Relaxed structures: I4/mcm Ni2B(101) on Pnma NiSi(011)

2 cells of Ni2B(101) on 1 of NiSi(011), with [010] along [100]; the film is strained by +3.8% and +0.3% in the plane and −1.7% along its normal. The learned potential PET-MAD placed the film on the substrate, for up to three pairs of terminations. DFT then relaxed up to 6 Å on each side of the interface, with the rest of the substrate held and the rest of the film rigid, and the same atoms of each slab alone.

The interface (14 B, 48 Ni and 20 Si atoms), relaxed in r2SCAN+rVV10:
82
Lattice="5.109 0 0 0 6.486 0 0 0 38.4" pbc="T T F"
Si 0.875 1.439 7.247
Si 1.681 4.678 7.238
Ni 2.554 0.145 7.97
Ni 5.108 3.39 7.969
Ni 2.486 2.756 8.216
Ni 0.07 5.998 8.209
Si 4.177 1.446 8.892
Si 3.487 4.692 8.889
Si 0.937 2.918 9.954
Si 1.618 6.159 9.953
Ni 2.607 1.607 10.687
Ni 5.057 4.851 10.688
Ni 0.027 1.036 11.014
Ni 2.529 4.28 11.018
Si 4.188 2.966 11.799
Si 3.477 6.21 11.797
Si 1.64 1.331 12.74
Si 0.914 4.574 12.74
Ni 5.068 0.033 13.516
Ni 2.595 3.276 13.516
Ni 0.041 2.69 13.867
Ni 2.513 5.933 13.867
Si 3.469 1.392 14.643
Si 4.195 4.635 14.643
Si 1.657 3.036 15.616
Si 0.922 6.251 15.613
Ni 5.072 1.722 16.331
Ni 2.603 4.962 16.408
Ni 2.536 1.147 16.706
Ni 0.04 4.384 16.722
Si 3.492 3.063 17.566
Si 4.212 6.324 17.561
Si 0.916 1.46 18.359
Si 1.641 4.686 18.517
Ni 2.607 0.168 19.139
Ni 5.035 3.47 19.226
Ni 2.516 2.732 19.59
Ni 0.08 6.055 19.602
Si 3.221 4.955 20.444
Si 0.44 1.815 20.642
Ni 3.861 0.583 21.401
Ni 1.37 3.905 21.389
B 2.302 1.93 21.7
Ni 3.923 3.181 21.707
B 4.9 5.193 21.737
Ni 1.372 6.471 21.762
Ni 3.116 5.166 22.899
Ni 0.548 1.958 22.957
B 4.816 0.001 23.215
B 2.264 3.25 23.21
Ni 3.108 1.334 23.494
Ni 0.572 4.566 23.505
Ni 1.397 0.075 24.5
Ni 3.953 3.316 24.497
B 4.809 1.38 24.779
B 2.266 4.625 24.765
Ni 1.397 2.697 25.049
Ni 3.94 5.932 25.028
Ni 3.117 1.442 26.068
Ni 0.562 4.685 26.068
B 4.806 2.754 26.335
B 2.251 5.997 26.335
Ni 0.558 0.822 26.602
Ni 3.113 4.065 26.602
Ni 1.389 2.815 27.645
Ni 3.943 6.058 27.645
B 2.259 0.886 27.907
B 4.813 4.129 27.907
Ni 3.95 2.199 28.153
Ni 1.396 5.442 28.153
Ni 0.546 0.943 29.161
Ni 3.101 4.186 29.161
B 2.26 2.255 29.488
B 4.814 5.498 29.488
Ni 3.089 0.323 29.772
Ni 0.534 3.566 29.772
Ni 3.865 2.326 30.796
Ni 1.31 5.569 30.796
B 4.818 0.39 30.94
B 2.264 3.633 30.94
Ni 1.378 1.739 31.199
Ni 3.932 4.982 31.199

The strained slab of I4/mcm Ni2B(101) alone (14 B and 28 Ni atoms), relaxed in r2SCAN+rVV10:
42
Lattice="5.109 0 0 0 6.486 0 0 0 23.04" pbc="T T F"
Ni 3.991 0.543 6.646
Ni 1.437 3.785 6.646
B 2.304 1.885 6.924
B 4.859 5.128 6.924
Ni 3.91 3.184 7.067
Ni 1.355 6.426 7.067
Ni 0.578 1.944 8.087
Ni 3.133 5.188 8.087
B 4.853 0.012 8.368
B 2.298 3.255 8.368
Ni 3.141 1.31 8.678
Ni 0.587 4.553 8.678
Ni 1.425 0.064 9.692
Ni 3.98 3.307 9.692
B 4.852 1.379 9.956
B 2.298 4.622 9.956
Ni 1.422 2.689 10.206
Ni 3.977 5.932 10.206
Ni 3.151 1.444 11.253
Ni 0.597 4.687 11.253
B 4.84 2.757 11.52
B 2.285 6 11.52
Ni 0.592 0.824 11.786
Ni 3.147 4.067 11.786
Ni 1.423 2.818 12.83
Ni 3.977 6.061 12.83
B 2.293 0.888 13.091
B 4.847 4.131 13.091
Ni 3.985 2.202 13.338
Ni 1.43 5.445 13.338
Ni 0.58 0.945 14.346
Ni 3.135 4.188 14.346
B 2.294 2.258 14.673
B 4.848 5.501 14.673
Ni 3.123 0.325 14.957
Ni 0.569 3.568 14.957
Ni 3.899 2.329 15.98
Ni 1.344 5.572 15.98
B 4.852 0.392 16.124
B 2.298 3.635 16.124
Ni 1.412 1.742 16.383
Ni 3.967 4.984 16.383
